Relaxed surfaces of TaNiAs2 (P63/mmc)

Miller indices refer to the conventional cell with roughly a = 3.5 Å, c = 12.0 Å. A slab's termination, or an adsorbate's site, needn't be the most stable one. Unless it was free, the lattice is the bulk crystal's, which may come from another functional.

A (10-10) slab (12 As, 6 Ni and 6 Ta atoms), relaxed in RPBE:
24
Lattice="3.5597 0 0 0 11.9409 0 0 0 24.1483" pbc="T T F"
As 1.78 4.843 7.609
Ta 0 2.899 7.866
As 1.78 1.107 8.296
Ni 0 5.185 9.146
As 0 10.377 9.45
As 0 7.595 9.581
Ta 1.78 3.233 10.161
Ni 1.78 11.877 10.372
Ni 1.78 6.245 10.697
Ta 1.78 9.013 10.95
As 0 1.314 11.264
As 0 4.944 11.518
As 1.78 10.914 12.631
As 1.78 7.284 12.884
Ta 0 3.043 13.198
Ni 0 0.274 13.451
Ni 0 5.906 13.776
Ta 0 9.203 13.987
As 1.78 1.625 14.567
As 1.78 4.407 14.698
Ni 1.78 11.155 15.002
As 0 7.077 15.852
Ta 1.78 8.87 16.282
As 0 10.813 16.539

A (10-10) slab (24 As, 12 Ni and 12 Ta atoms), relaxed in RPBE with the first 28 atoms held:
48
Lattice="7.1194 0 0 0 11.9409 0 0 0 24.1483" pbc="T T F"
As 1.78 4.843 6.359
As 5.34 4.843 6.359
Ta 0 2.899 6.616
Ta 3.56 2.899 6.616
As 1.78 1.107 7.046
As 5.34 1.107 7.046
Ni 0 5.185 7.896
Ni 3.56 5.185 7.896
As 0 10.377 8.2
As 3.56 10.377 8.2
As 0 7.595 8.331
As 3.56 7.595 8.331
Ta 1.78 3.233 8.911
Ta 5.34 3.233 8.911
Ni 1.78 11.877 9.122
Ni 5.34 11.877 9.122
Ni 1.78 6.245 9.447
Ni 5.34 6.245 9.447
Ta 1.78 9.013 9.7
Ta 5.34 9.013 9.7
As 0 1.314 10.014
As 3.56 1.314 10.014
As 0 4.944 10.268
As 3.56 4.944 10.268
As 1.78 10.914 11.381
As 5.34 10.914 11.381
As 1.78 7.284 11.634
As 5.34 7.284 11.634
Ta 0 3.042 11.946
Ta 3.56 3.042 11.946
Ni 0 0.273 12.2
Ni 3.56 0.273 12.2
Ni 0 5.902 12.526
Ni 3.56 5.902 12.526
Ta 0 9.208 12.733
Ta 3.56 9.208 12.733
As 1.78 1.626 13.316
As 5.34 1.626 13.316
As 1.78 4.409 13.449
As 5.34 4.409 13.449
Ni 1.78 11.154 13.751
Ni 5.34 11.155 13.751
As 0 7.077 14.6
As 3.56 7.077 14.6
Ta 1.78 8.867 15.03
Ta 5.34 8.867 15.03
As 0 10.81 15.291
As 3.56 10.81 15.291
